Relaxed structures from a DFT study of AlMe3 adsorbed on bare monoclinic WO3(001)

They can include metastable forms and reference structures, such as a clean host or a free molecule. Learned potentials proposed many of the starting structures, and made any amorphous part.

A slab (AlC3H9O96W32), relaxed in r2SCAN+rVV10 with the first 64 atoms held:
141
Lattice="10.4162 0 0 -0.0416 10.4161 0 0 0 37" pbc="T T F"
O 4.424 1.112 5
O 9.318 1.441 5.007
O 9.612 6.32 5
O 4.089 6.649 5.007
W 4.149 1.048 6.661
W 9.277 1.123 6.662
O 8.126 4.812 6.746
O 2.88 4.854 6.699
W 4.048 6.331 6.662
W 9.336 6.256 6.661
O 2.897 10.02 6.746
O 8.067 10.062 6.699
O 2.665 2.281 6.782
O 5.561 5.127 6.781
O 7.852 7.489 6.782
O 0.332 10.335 6.781
O 7.856 2.3 7.171
O 0.109 2.528 7.24
O 5.28 2.561 7.194
O 0.368 5.108 7.168
O 2.628 7.508 7.171
O 5.297 7.737 7.24
O 0.051 7.769 7.194
O 5.555 10.316 7.168
W 1.564 3.659 7.407
W 6.673 3.763 7.408
W 6.751 8.867 7.407
W 1.444 8.971 7.408
O 9.296 0.739 8.964
O 3.805 1.02 8.976
O 4.067 5.947 8.964
O 8.992 6.228 8.976
O 1.916 3.687 9.095
O 6.723 4.072 9.104
O 7.103 8.895 9.095
O 1.494 9.28 9.104
W 4.215 0.994 10.665
W 9.344 1.102 10.664
O 0.459 2.131 10.727
O 5.624 2.179 10.667
O 8.207 2.538 10.728
O 0.05 4.708 10.725
W 9.402 6.202 10.665
W 4.115 6.31 10.664
O 5.646 7.339 10.727
O 0.395 7.387 10.667
O 2.978 7.746 10.728
O 5.237 9.916 10.725
O 3.039 2.491 11.233
O 5.211 4.751 11.222
O 2.626 5.152 11.223
O 8.226 7.699 11.233
O -0.018 9.959 11.222
O 7.813 10.36 11.223
W 1.601 3.622 11.293
W 6.707 3.693 11.293
O 7.883 5.107 11.284
W 6.788 8.83 11.293
W 1.478 8.902 11.293
O 2.654 10.315 11.284
O 4.554 1.029 12.857
O 9.432 1.367 12.868
O 9.741 6.237 12.857
O 4.203 6.575 12.868
O 6.736 3.254 12.976
O 1.204 3.589 12.988
O 1.508 8.467 12.981
O 6.393 8.788 12.986
W 9.451 0.92 14.55
O 8.254 9.917 14.542
W 4.163 0.984 14.552
O 2.724 2.123 14.602
O 3.07 4.722 14.564
O 8.329 4.668 14.607
O 5.746 5.094 14.614
W 4.236 6.131 14.553
W 9.35 6.185 14.558
O 7.92 7.332 14.637
O 3.096 9.879 14.609
O 0.51 10.299 14.628
O 7.958 2.087 15.106
O 5.291 2.502 15.123
O 0.498 5.122 15.12
O 2.737 7.303 15.118
O 0.074 7.704 15.126
O 5.691 10.338 15.093
O 0.124 2.443 15.174
W 6.817 3.522 15.176
W 1.542 3.603 15.166
O 5.316 7.658 15.174
W 1.59 8.728 15.168
W 6.731 8.822 15.182
O 9.398 0.551 16.716
O 3.896 0.902 16.73
O 4.251 5.784 16.746
O 1.976 3.538 16.847
O 9.056 6.114 16.769
O 6.88 3.914 16.869
O 7.121 8.815 16.875
O 1.646 9.118 16.878
W 9.412 0.886 18.41
W 4.282 0.962 18.413
W 4.202 6.093 18.447
O 5.696 2.111 18.528
W 9.466 6.145 18.452
O 0.469 7.305 18.503
O 8.33 2.365 18.611
O 0.179 4.65 18.568
O 3.081 7.578 18.564
O 0.495 1.995 18.656
O 5.658 7.267 18.714
O 5.359 9.928 18.739
O 2.779 5 18.982
O 8.318 7.558 19.036
O 0.129 9.899 19.025
O 3.152 2.328 19.069
W 1.623 3.482 19.124
O 5.368 4.715 19.076
W 1.645 8.805 19.055
O 2.827 10.216 19.098
O 7.995 10.235 19.093
W 6.874 3.586 19.169
O 8.078 4.992 19.161
W 6.825 8.702 19.207
H 0.15 5.729 20.566
O 1.646 8.39 20.738
O 6.85 3.174 20.805
O 1.35 3.5 20.789
O 6.602 8.669 20.877
H 3.884 6.803 20.963
H 9.599 7.082 21.282
H 3.314 5.19 21.485
C 10.311 6.274 21.483
C 3.368 6.243 21.766
H 9.821 5.548 22.134
Al 1.598 7.098 22.152
H 4.042 6.318 22.624
C 1.461 8.104 23.827
H 0.557 8.717 23.871
H 2.318 8.766 23.976
H 1.43 7.429 24.689

A slab (AlC3H9O96W32), relaxed in r2SCAN+rVV10 with the first 64 atoms held:
141
Lattice="10.4162 0 0 -0.0416 10.4161 0 0 0 37" pbc="T T F"
O 4.424 1.112 5
O 9.318 1.441 5.007
O 9.612 6.32 5
O 4.089 6.649 5.007
W 4.149 1.048 6.661
W 9.277 1.123 6.662
O 8.126 4.812 6.746
O 2.88 4.854 6.699
W 4.048 6.331 6.662
W 9.336 6.256 6.661
O 2.897 10.02 6.746
O 8.067 10.062 6.699
O 2.665 2.281 6.782
O 5.561 5.127 6.781
O 7.852 7.489 6.782
O 0.332 10.335 6.781
O 7.856 2.3 7.171
O 0.109 2.528 7.24
O 5.28 2.561 7.194
O 0.368 5.108 7.168
O 2.628 7.508 7.171
O 5.297 7.737 7.24
O 0.051 7.769 7.194
O 5.555 10.316 7.168
W 1.564 3.659 7.407
W 6.673 3.763 7.408
W 6.751 8.867 7.407
W 1.444 8.971 7.408
O 9.296 0.739 8.964
O 3.805 1.02 8.976
O 4.067 5.947 8.964
O 8.992 6.228 8.976
O 1.916 3.687 9.095
O 6.723 4.072 9.104
O 7.103 8.895 9.095
O 1.494 9.28 9.104
W 4.215 0.994 10.665
W 9.344 1.102 10.664
O 0.459 2.131 10.727
O 5.624 2.179 10.667
O 8.207 2.538 10.728
O 0.05 4.708 10.725
W 9.402 6.202 10.665
W 4.115 6.31 10.664
O 5.646 7.339 10.727
O 0.395 7.387 10.667
O 2.978 7.746 10.728
O 5.237 9.916 10.725
O 3.039 2.491 11.233
O 5.211 4.751 11.222
O 2.626 5.152 11.223
O 8.226 7.699 11.233
O -0.018 9.959 11.222
O 7.813 10.36 11.223
W 1.601 3.622 11.293
W 6.707 3.693 11.293
O 7.883 5.107 11.284
W 6.788 8.83 11.293
W 1.478 8.902 11.293
O 2.654 10.315 11.284
O 4.554 1.029 12.857
O 9.432 1.367 12.868
O 9.741 6.237 12.857
O 4.203 6.575 12.868
O 6.739 3.252 12.977
O 1.21 3.588 12.992
O 1.499 8.465 12.976
O 6.391 8.797 12.988
W 4.15 0.974 14.549
O 8.253 9.931 14.549
W 9.454 0.929 14.558
O 2.722 2.125 14.618
O 3.073 4.714 14.554
O 8.325 4.675 14.626
O 5.741 5.09 14.608
W 4.231 6.137 14.551
W 9.342 6.196 14.553
O 7.911 7.338 14.611
O 3.087 9.87 14.593
O 0.508 10.303 14.646
O 7.968 2.097 15.119
O 5.289 2.486 15.114
O 0.501 5.127 15.108
O 2.732 7.293 15.095
O 0.063 7.704 15.119
O 5.678 10.332 15.111
O 0.138 2.454 15.185
W 6.803 3.518 15.166
W 1.546 3.621 15.168
O 5.322 7.656 15.181
W 1.585 8.724 15.182
W 6.734 8.828 15.177
O 3.835 0.869 16.722
O 4.213 5.797 16.723
O 9.426 0.565 16.76
O 9.068 6.154 16.757
O 1.973 3.61 16.869
O 6.815 3.907 16.86
O 7.17 8.81 16.859
O 1.662 9.069 16.883
W 4.212 0.86 18.406
W 4.292 6.136 18.416
W 9.5 0.926 18.454
O 0.511 2.076 18.545
O 8.277 2.367 18.544
W 9.403 6.097 18.451
O 5.617 2.075 18.593
O 0.168 4.674 18.594
O 5.715 7.267 18.59
O 5.364 9.89 18.61
O 0.443 7.268 18.662
O 3.112 7.558 18.722
O 3.12 2.341 19.018
O 0.151 9.915 19.035
W 6.829 3.495 19.118
W 1.714 3.558 19.061
O 5.336 4.72 19.078
O 2.803 5.047 19.051
O 8.012 4.983 19.056
O 8.327 7.552 19.087
O 2.824 10.197 19.148
O 7.995 10.254 19.104
W 1.608 8.706 19.2
W 6.893 8.763 19.174
H 9.115 2.01 20.557
O 6.871 3.171 20.774
O 1.351 3.492 20.754
O 6.524 8.705 20.819
O 1.587 8.441 20.864
H 10.14 5.696 21.083
H 0.073 0.999 21.191
C 9.675 1.687 21.444
H 8.545 5.048 21.549
C 9.59 5.125 21.853
H 8.964 1.154 22.077
Al 0.073 3.371 22.182
H 9.621 5.759 22.743
H 1.728 2.279 23.835
C 1.098 3.172 23.838
H 1.748 4.034 24.019
H 0.435 3.09 24.705

A slab (AlC3H9O96W32), relaxed in r2SCAN+rVV10 with the first 64 atoms held:
141
Lattice="10.4162 0 0 -0.0416 10.4161 0 0 0 37" pbc="T T F"
O 4.424 1.112 5
O 9.318 1.441 5.007
O 9.612 6.32 5
O 4.089 6.649 5.007
W 4.149 1.048 6.661
W 9.277 1.123 6.662
O 8.126 4.812 6.746
O 2.88 4.854 6.699
W 4.048 6.331 6.662
W 9.336 6.256 6.661
O 2.897 10.02 6.746
O 8.067 10.062 6.699
O 2.665 2.281 6.782
O 5.561 5.127 6.781
O 7.852 7.489 6.782
O 0.332 10.335 6.781
O 7.856 2.3 7.171
O 0.109 2.528 7.24
O 5.28 2.561 7.194
O 0.368 5.108 7.168
O 2.628 7.508 7.171
O 5.297 7.737 7.24
O 0.051 7.769 7.194
O 5.555 10.316 7.168
W 1.564 3.659 7.407
W 6.673 3.763 7.408
W 6.751 8.867 7.407
W 1.444 8.971 7.408
O 9.296 0.739 8.964
O 3.805 1.02 8.976
O 4.067 5.947 8.964
O 8.992 6.228 8.976
O 1.916 3.687 9.095
O 6.723 4.072 9.104
O 7.103 8.895 9.095
O 1.494 9.28 9.104
W 4.215 0.994 10.665
W 9.344 1.102 10.664
O 0.459 2.131 10.727
O 5.624 2.179 10.667
O 8.207 2.538 10.728
O 0.05 4.708 10.725
W 9.402 6.202 10.665
W 4.115 6.31 10.664
O 5.646 7.339 10.727
O 0.395 7.387 10.667
O 2.978 7.746 10.728
O 5.237 9.916 10.725
O 3.039 2.491 11.233
O 5.211 4.751 11.222
O 2.626 5.152 11.223
O 8.226 7.699 11.233
O -0.018 9.959 11.222
O 7.813 10.36 11.223
W 1.601 3.622 11.293
W 6.707 3.693 11.293
O 7.883 5.107 11.284
W 6.788 8.83 11.293
W 1.478 8.902 11.293
O 2.654 10.315 11.284
O 4.554 1.029 12.857
O 9.432 1.367 12.868
O 9.741 6.237 12.857
O 4.203 6.575 12.868
O 6.738 3.237 12.972
O 1.199 3.583 12.986
O 1.52 8.463 12.981
O 6.39 8.791 12.987
W 9.473 0.906 14.545
W 4.153 0.991 14.546
O 3.078 4.71 14.539
W 4.25 6.112 14.543
O 8.258 9.915 14.546
O 2.714 2.121 14.582
O 8.328 4.652 14.58
O 5.758 5.084 14.595
W 9.336 6.181 14.575
O 7.916 7.337 14.644
O 3.106 9.873 14.605
O 0.527 10.291 14.605
O 7.968 2.067 15.115
O 5.29 2.499 15.113
O 0.511 5.119 15.097
O 2.745 7.288 15.126
O 0.088 7.711 15.122
O 5.679 10.343 15.089
O 0.13 2.435 15.187
W 6.833 3.499 15.157
W 1.542 3.609 15.158
O 5.318 7.65 15.172
W 1.607 8.712 15.162
W 6.718 8.832 15.173
O 9.456 0.495 16.708
O 3.844 0.945 16.73
O 4.259 5.729 16.718
O 9.104 6.093 16.725
O 2.007 3.568 16.838
O 6.887 3.888 16.851
O 7.07 8.857 16.875
O 1.686 9.131 16.877
W 9.507 0.813 18.401
W 4.22 1.047 18.412
W 4.291 6.003 18.42
O 0.491 7.352 18.383
O 5.715 2.079 18.5
O 0.187 4.668 18.504
W 9.424 6.266 18.481
O 0.53 1.99 18.609
O 8.391 2.34 18.611
O 3.126 7.572 18.59
O 5.645 7.26 18.71
O 5.293 9.948 18.787
O 8.264 7.632 18.899
O 5.384 4.656 19.015
W 1.741 8.734 19.002
O 0.137 9.858 19.022
O 3.15 2.381 19.06
W 6.985 3.511 19.11
W 1.54 3.579 19.08
O 8.044 4.997 19.059
O 2.803 5.056 19.059
O 2.799 10.227 19.108
O 7.977 10.263 19.074
W 6.748 8.805 19.172
H 0.604 6.008 20.644
O 1.249 3.554 20.747
C 9.963 6.267 20.739
O 1.611 8.316 20.713
O 6.918 3.171 20.767
H 9.688 7.308 20.929
O 6.619 8.688 20.853
H 9.432 5.573 21.385
H 2.88 5.622 21.846
Al 0.988 7.341 22.152
C 2.409 6.127 22.694
H 9.674 9.143 22.764
H 3.194 6.66 23.238
C 10.363 8.498 23.317
H 2.037 5.339 23.355
H 0.595 9.149 23.91
H 9.761 7.92 24.023

A slab (AlC3H9O96W32), relaxed in r2SCAN+rVV10 with the first 64 atoms held:
141
Lattice="10.4162 0 0 -0.0416 10.4161 0 0 0 37" pbc="T T F"
O 4.424 1.112 5
O 9.318 1.441 5.007
O 9.612 6.32 5
O 4.089 6.649 5.007
W 4.149 1.048 6.661
W 9.277 1.123 6.662
O 8.126 4.812 6.746
O 2.88 4.854 6.699
W 4.048 6.331 6.662
W 9.336 6.256 6.661
O 2.897 10.02 6.746
O 8.067 10.062 6.699
O 2.665 2.281 6.782
O 5.561 5.127 6.781
O 7.852 7.489 6.782
O 0.332 10.335 6.781
O 7.856 2.3 7.171
O 0.109 2.528 7.24
O 5.28 2.561 7.194
O 0.368 5.108 7.168
O 2.628 7.508 7.171
O 5.297 7.737 7.24
O 0.051 7.769 7.194
O 5.555 10.316 7.168
W 1.564 3.659 7.407
W 6.673 3.763 7.408
W 6.751 8.867 7.407
W 1.444 8.971 7.408
O 9.296 0.739 8.964
O 3.805 1.02 8.976
O 4.067 5.947 8.964
O 8.992 6.228 8.976
O 1.916 3.687 9.095
O 6.723 4.072 9.104
O 7.103 8.895 9.095
O 1.494 9.28 9.104
W 4.215 0.994 10.665
W 9.344 1.102 10.664
O 0.459 2.131 10.727
O 5.624 2.179 10.667
O 8.207 2.538 10.728
O 0.05 4.708 10.725
W 9.402 6.202 10.665
W 4.115 6.31 10.664
O 5.646 7.339 10.727
O 0.395 7.387 10.667
O 2.978 7.746 10.728
O 5.237 9.916 10.725
O 3.039 2.491 11.233
O 5.211 4.751 11.222
O 2.626 5.152 11.223
O 8.226 7.699 11.233
O -0.018 9.959 11.222
O 7.813 10.36 11.223
W 1.601 3.622 11.293
W 6.707 3.693 11.293
O 7.883 5.107 11.284
W 6.788 8.83 11.293
W 1.478 8.902 11.293
O 2.654 10.315 11.284
O 4.554 1.029 12.857
O 9.432 1.367 12.868
O 9.741 6.237 12.857
O 4.203 6.575 12.868
O 6.737 3.251 12.976
O 1.209 3.589 12.992
O 1.5 8.464 12.976
O 6.387 8.797 12.987
W 4.148 0.979 14.549
W 4.232 6.133 14.55
O 8.248 9.931 14.546
W 9.454 0.926 14.559
O 2.721 2.128 14.622
O 3.072 4.711 14.554
O 8.322 4.674 14.614
O 5.742 5.088 14.608
W 9.336 6.196 14.55
O 7.908 7.34 14.606
O 3.087 9.873 14.594
O 0.506 10.298 14.651
O 7.968 2.096 15.116
O 5.29 2.487 15.119
O 0.495 5.128 15.106
O 2.732 7.286 15.092
O 0.062 7.701 15.125
O 5.672 10.333 15.112
O 0.138 2.452 15.187
W 6.806 3.518 15.17
W 1.541 3.624 15.172
O 5.319 7.652 15.183
W 1.588 8.719 15.178
W 6.727 8.829 15.174
O 3.834 0.886 16.727
O 4.217 5.77 16.73
O 9.042 6.139 16.739
O 9.411 0.567 16.756
O 1.959 3.624 16.875
O 6.834 3.91 16.863
O 7.157 8.811 16.857
O 1.685 9.058 16.879
W 4.202 0.898 18.413
W 4.31 6.093 18.424
W 9.388 6.132 18.43
W 9.524 0.89 18.46
O 0.513 2.07 18.52
O 5.622 2.078 18.592
O 8.291 2.365 18.553
O 0.146 4.681 18.629
O 0.443 7.255 18.628
O 5.705 7.259 18.59
O 5.344 9.896 18.629
O 3.118 7.531 18.738
O 3.099 2.342 19.016
O 0.155 9.872 18.967
W 6.882 3.48 19.129
W 1.672 3.572 19.074
O 5.347 4.699 19.08
O 2.798 5.033 19.078
O 8.026 4.995 19.103
O 8.317 7.561 19.059
O 7.983 10.251 19.091
W 1.651 8.687 19.181
W 6.859 8.782 19.164
O 2.82 10.191 19.15
H 9.206 2.001 20.529
O 6.902 3.139 20.781
O 1.311 3.448 20.765
O 1.571 8.434 20.846
O 6.524 8.705 20.816
H 0.145 0.826 20.94
C 9.749 1.456 21.311
H 9.018 4.856 21.478
H 9.033 0.838 21.851
Al 0.214 2.987 22.282
C 9.579 4.653 22.397
H 10.22 5.516 22.601
H 8.837 4.609 23.201
H 2.129 1.671 23.402
C 1.476 2.497 23.697
H 2.115 3.336 23.985
H 0.949 2.175 24.6

A slab (AlC3H9O96W32), relaxed in r2SCAN+rVV10 with the first 64 atoms held:
141
Lattice="10.4162 0 0 -0.0416 10.4161 0 0 0 37" pbc="T T F"
O 4.424 1.112 5
O 9.318 1.441 5.007
O 9.612 6.32 5
O 4.089 6.649 5.007
W 4.149 1.048 6.661
W 9.277 1.123 6.662
O 8.126 4.812 6.746
O 2.88 4.854 6.699
W 4.048 6.331 6.662
W 9.336 6.256 6.661
O 2.897 10.02 6.746
O 8.067 10.062 6.699
O 2.665 2.281 6.782
O 5.561 5.127 6.781
O 7.852 7.489 6.782
O 0.332 10.335 6.781
O 7.856 2.3 7.171
O 0.109 2.528 7.24
O 5.28 2.561 7.194
O 0.368 5.108 7.168
O 2.628 7.508 7.171
O 5.297 7.737 7.24
O 0.051 7.769 7.194
O 5.555 10.316 7.168
W 1.564 3.659 7.407
W 6.673 3.763 7.408
W 6.751 8.867 7.407
W 1.444 8.971 7.408
O 9.296 0.739 8.964
O 3.805 1.02 8.976
O 4.067 5.947 8.964
O 8.992 6.228 8.976
O 1.916 3.687 9.095
O 6.723 4.072 9.104
O 7.103 8.895 9.095
O 1.494 9.28 9.104
W 4.215 0.994 10.665
W 9.344 1.102 10.664
O 0.459 2.131 10.727
O 5.624 2.179 10.667
O 8.207 2.538 10.728
O 0.05 4.708 10.725
W 9.402 6.202 10.665
W 4.115 6.31 10.664
O 5.646 7.339 10.727
O 0.395 7.387 10.667
O 2.978 7.746 10.728
O 5.237 9.916 10.725
O 3.039 2.491 11.233
O 5.211 4.751 11.222
O 2.626 5.152 11.223
O 8.226 7.699 11.233
O -0.018 9.959 11.222
O 7.813 10.36 11.223
W 1.601 3.622 11.293
W 6.707 3.693 11.293
O 7.883 5.107 11.284
W 6.788 8.83 11.293
W 1.478 8.902 11.293
O 2.654 10.315 11.284
O 4.554 1.029 12.857
O 9.432 1.367 12.868
O 9.741 6.237 12.857
O 4.203 6.575 12.868
O 6.747 3.233 12.973
O 1.206 3.6 12.988
O 1.52 8.459 12.999
O 6.402 8.802 12.99
W 4.172 1.019 14.555
W 9.469 0.963 14.561
O 2.722 2.146 14.6
O 8.324 4.649 14.577
O 3.063 4.742 14.592
O 5.749 5.073 14.585
W 4.275 6.145 14.553
W 9.338 6.181 14.55
O 7.911 7.334 14.627
O 3.084 9.89 14.636
O 8.263 9.936 14.602
O 0.514 10.29 14.615
O 5.304 2.498 15.108
O 0.472 5.123 15.125
O 2.729 7.315 15.117
O 0.077 7.708 15.1
W 1.591 8.729 15.054
O 5.662 10.328 15.105
O 7.973 2.071 15.157
O 0.137 2.442 15.168
W 6.84 3.525 15.17
W 1.568 3.636 15.189
O 5.325 7.648 15.168
W 6.753 8.848 15.187
O 3.846 0.99 16.715
O 4.263 5.758 16.726
O 8.995 6.115 16.713
O 9.572 0.509 16.802
O 1.943 3.579 16.884
O 6.881 3.939 16.854
O 7.11 8.836 16.886
O 1.598 9.115 16.882
W 4.203 1.032 18.406
W 4.304 6.027 18.43
W 9.338 6.161 18.405
W 9.475 0.887 18.485
O 5.654 2.179 18.514
O 0.394 7.369 18.497
O 8.325 2.321 18.556
O 0.209 4.788 18.684
O 5.608 7.339 18.681
O 3.062 7.555 18.697
W 1.686 8.735 18.737
O 0.475 2.061 18.82
O 5.356 10.033 18.754
O 8.243 7.544 19.037
O 2.791 10.207 18.964
O 3.11 2.36 19.137
O 5.45 4.755 19.093
O 2.867 5.034 19.086
O 8.112 4.953 19.135
W 6.905 3.488 19.162
W 1.599 3.59 19.232
W 6.764 8.79 19.208
O 8.041 10.233 19.151
O 0.138 9.882 19.388
O 1.628 8.477 20.73
O 6.903 3.113 20.808
O 1.374 3.673 20.902
O 6.493 8.723 20.874
Al 0.16 9.52 21.242
H 2.359 6.62 21.28
H 3.511 7.989 21.434
H 9.065 7.395 21.485
C 2.473 7.67 21.558
H 1.679 1.136 21.801
H -0.007 1.567 21.966
C 0.709 0.754 22.132
C 9.353 8.264 22.079
H 8.43 8.737 22.419
H 2.172 7.806 22.596
H 9.854 7.883 22.979
H 0.761 0.62 23.217

A slab (AlC3H9O96W32), relaxed in r2SCAN+rVV10 with the first 64 atoms held:
141
Lattice="10.4162 0 0 -0.0416 10.4161 0 0 0 37" pbc="T T F"
O 4.424 1.112 5
O 9.318 1.441 5.007
O 9.612 6.32 5
O 4.089 6.649 5.007
W 4.149 1.048 6.661
W 9.277 1.123 6.662
O 8.126 4.812 6.746
O 2.88 4.854 6.699
W 4.048 6.331 6.662
W 9.336 6.256 6.661
O 2.897 10.02 6.746
O 8.067 10.062 6.699
O 2.665 2.281 6.782
O 5.561 5.127 6.781
O 7.852 7.489 6.782
O 0.332 10.335 6.781
O 7.856 2.3 7.171
O 0.109 2.528 7.24
O 5.28 2.561 7.194
O 0.368 5.108 7.168
O 2.628 7.508 7.171
O 5.297 7.737 7.24
O 0.051 7.769 7.194
O 5.555 10.316 7.168
W 1.564 3.659 7.407
W 6.673 3.763 7.408
W 6.751 8.867 7.407
W 1.444 8.971 7.408
O 9.296 0.739 8.964
O 3.805 1.02 8.976
O 4.067 5.947 8.964
O 8.992 6.228 8.976
O 1.916 3.687 9.095
O 6.723 4.072 9.104
O 7.103 8.895 9.095
O 1.494 9.28 9.104
W 4.215 0.994 10.665
W 9.344 1.102 10.664
O 0.459 2.131 10.727
O 5.624 2.179 10.667
O 8.207 2.538 10.728
O 0.05 4.708 10.725
W 9.402 6.202 10.665
W 4.115 6.31 10.664
O 5.646 7.339 10.727
O 0.395 7.387 10.667
O 2.978 7.746 10.728
O 5.237 9.916 10.725
O 3.039 2.491 11.233
O 5.211 4.751 11.222
O 2.626 5.152 11.223
O 8.226 7.699 11.233
O -0.018 9.959 11.222
O 7.813 10.36 11.223
W 1.601 3.622 11.293
W 6.707 3.693 11.293
O 7.883 5.107 11.284
W 6.788 8.83 11.293
W 1.478 8.902 11.293
O 2.654 10.315 11.284
O 4.554 1.029 12.857
O 9.432 1.367 12.868
O 9.741 6.237 12.857
O 4.203 6.575 12.868
O 6.751 3.246 12.975
O 1.191 3.606 12.985
O 1.524 8.476 12.99
O 6.396 8.812 12.999
O 3.05 4.721 14.534
W 4.248 6.115 14.544
W 9.473 0.935 14.553
W 4.15 1.028 14.55
O 2.706 2.135 14.58
O 8.324 4.682 14.639
O 5.744 5.071 14.583
W 9.341 6.215 14.552
O 7.903 7.351 14.583
O 8.252 9.93 14.585
O 0.519 10.295 14.63
O 3.095 9.888 14.655
O 7.965 2.081 15.115
O 0.122 2.462 15.146
O 5.294 2.489 15.096
O 0.472 5.144 15.146
O 2.735 7.297 15.111
O 0.076 7.72 15.096
O 5.664 10.316 15.145
W 6.837 3.518 15.173
W 1.533 3.642 15.17
O 5.327 7.643 15.173
W 1.612 8.727 15.151
W 6.729 8.833 15.163
O 9.502 0.616 16.718
O 3.811 1.018 16.74
O 4.232 5.689 16.673
O 8.97 6.258 16.738
O 1.946 3.576 16.855
O 6.844 3.874 16.87
O 7.162 8.757 16.884
O 1.642 9.054 16.908
W 9.474 0.89 18.42
W 4.123 1.046 18.434
W 4.245 6.04 18.365
W 9.357 6.155 18.419
O 5.698 7.288 18.511
O 0.141 4.761 18.603
O 0.441 7.314 18.583
O 3.129 7.569 18.581
O 0.445 2.103 18.74
O 5.613 2.125 18.667
O 8.29 2.325 18.69
O 5.306 9.962 18.699
O 2.797 5.058 19.013
W 1.654 8.736 18.951
W 6.695 8.814 18.973
O 0.176 9.927 19.037
O 7.979 10.2 18.951
O 3.059 2.391 19.119
O 5.381 4.759 19.09
O 8.038 5.005 19.063
O 2.81 10.213 19.104
W 6.862 3.502 19.201
W 1.561 3.596 19.195
O 8.396 7.574 19.338
O 1.694 8.285 20.72
O 6.621 8.633 20.739
O 6.879 3.247 20.87
O 1.309 3.687 20.865
H 1.033 6.383 21.131
Al 8.285 7.91 21.204
H 2.702 6.75 21.625
C 1.687 7.15 21.555
H 8.799 10.38 21.623
H 10.318 9.497 21.712
H 9.093 5.522 21.791
H 7.355 5.603 21.881
C 9.255 9.437 21.943
C 8.262 6.175 22.088
H 1.333 7.446 22.543
H 9.168 9.411 23.036
H 8.339 6.29 23.173

A slab (AlC3H9O96W32), relaxed in r2SCAN+rVV10 with the first 64 atoms held:
141
Lattice="10.4162 0 0 -0.0416 10.4161 0 0 0 37" pbc="T T F"
O 4.424 1.112 5
O 9.318 1.441 5.007
O 9.612 6.32 5
O 4.089 6.649 5.007
W 4.149 1.048 6.661
W 9.277 1.123 6.662
O 8.126 4.812 6.746
O 2.88 4.854 6.699
W 4.048 6.331 6.662
W 9.336 6.256 6.661
O 2.897 10.02 6.746
O 8.067 10.062 6.699
O 2.665 2.281 6.782
O 5.561 5.127 6.781
O 7.852 7.489 6.782
O 0.332 10.335 6.781
O 7.856 2.3 7.171
O 0.109 2.528 7.24
O 5.28 2.561 7.194
O 0.368 5.108 7.168
O 2.628 7.508 7.171
O 5.297 7.737 7.24
O 0.051 7.769 7.194
O 5.555 10.316 7.168
W 1.564 3.659 7.407
W 6.673 3.763 7.408
W 6.751 8.867 7.407
W 1.444 8.971 7.408
O 9.296 0.739 8.964
O 3.805 1.02 8.976
O 4.067 5.947 8.964
O 8.992 6.228 8.976
O 1.916 3.687 9.095
O 6.723 4.072 9.104
O 7.103 8.895 9.095
O 1.494 9.28 9.104
W 4.215 0.994 10.665
W 9.344 1.102 10.664
O 0.459 2.131 10.727
O 5.624 2.179 10.667
O 8.207 2.538 10.728
O 0.05 4.708 10.725
W 9.402 6.202 10.665
W 4.115 6.31 10.664
O 5.646 7.339 10.727
O 0.395 7.387 10.667
O 2.978 7.746 10.728
O 5.237 9.916 10.725
O 3.039 2.491 11.233
O 5.211 4.751 11.222
O 2.626 5.152 11.223
O 8.226 7.699 11.233
O -0.018 9.959 11.222
O 7.813 10.36 11.223
W 1.601 3.622 11.293
W 6.707 3.693 11.293
O 7.883 5.107 11.284
W 6.788 8.83 11.293
W 1.478 8.902 11.293
O 2.654 10.315 11.284
O 4.554 1.029 12.857
O 9.432 1.367 12.868
O 9.741 6.237 12.857
O 4.203 6.575 12.868
O 6.75 3.276 12.981
O 1.204 3.6 13.011
O 1.517 8.48 12.979
O 6.373 8.803 12.984
W 9.435 0.935 14.555
W 4.191 1.017 14.56
O 2.713 2.132 14.612
O 3.058 4.717 14.585
W 4.227 6.181 14.564
W 9.342 6.259 14.552
O 7.875 7.346 14.563
O 8.242 9.927 14.552
O 8.314 4.703 14.669
O 5.713 5.096 14.668
O 3.087 9.9 14.663
O 0.492 10.303 14.66
O 7.966 2.096 15.115
O 5.305 2.505 15.078
W 1.536 3.634 15.051
O 0.484 5.118 15.107
O 2.719 7.293 15.096
O 0.063 7.717 15.078
O 5.674 10.333 15.112
O 0.136 2.465 15.158
W 6.837 3.561 15.193
O 5.299 7.658 15.197
W 1.609 8.768 15.193
W 6.734 8.833 15.174
O 9.447 0.585 16.749
O 3.916 0.98 16.732
O 9.028 6.264 16.712
O 4.135 5.768 16.804
O 1.943 3.583 16.869
O 6.838 3.868 16.904
O 7.166 8.798 16.854
O 1.64 9.047 16.907
W 4.189 0.962 18.436
W 9.324 6.236 18.413
W 9.399 0.855 18.453
O 0.453 5.056 18.47
W 4.229 6.13 18.49
O 5.363 7.564 18.567
O 5.607 10.221 18.602
O 8.011 2.108 18.67
W 1.543 3.564 18.723
O 0.118 2.423 18.777
O 5.349 2.378 18.844
O 2.791 7.271 18.848
O 0.133 7.597 18.808
O 2.727 2.11 18.907
O 8.345 4.776 19.05
O 5.612 5.029 19.141
O 7.967 7.331 19.059
O 3.087 9.979 19.112
O 8.228 9.993 19.146
O 0.397 10.26 19.069
W 6.86 3.543 19.217
W 6.735 8.79 19.182
O 3.087 4.678 19.318
W 1.607 8.766 19.263
O 1.397 3.72 20.747
O 6.403 8.783 20.837
O 6.975 3.338 20.891
O 1.564 8.621 20.944
Al 3.162 4.264 21.157
H 9.949 3.055 21.342
H 3.519 1.702 21.421
H 0.85 1.843 21.457
C 0.582 2.893 21.593
H 4.347 6.492 21.611
H 5.018 2.564 21.808
C 3.93 2.614 21.867
H 2.626 6.694 21.884
C 3.452 5.99 22.007
H 0.755 3.182 22.629
H 3.686 2.562 22.936
H 3.641 5.886 23.079
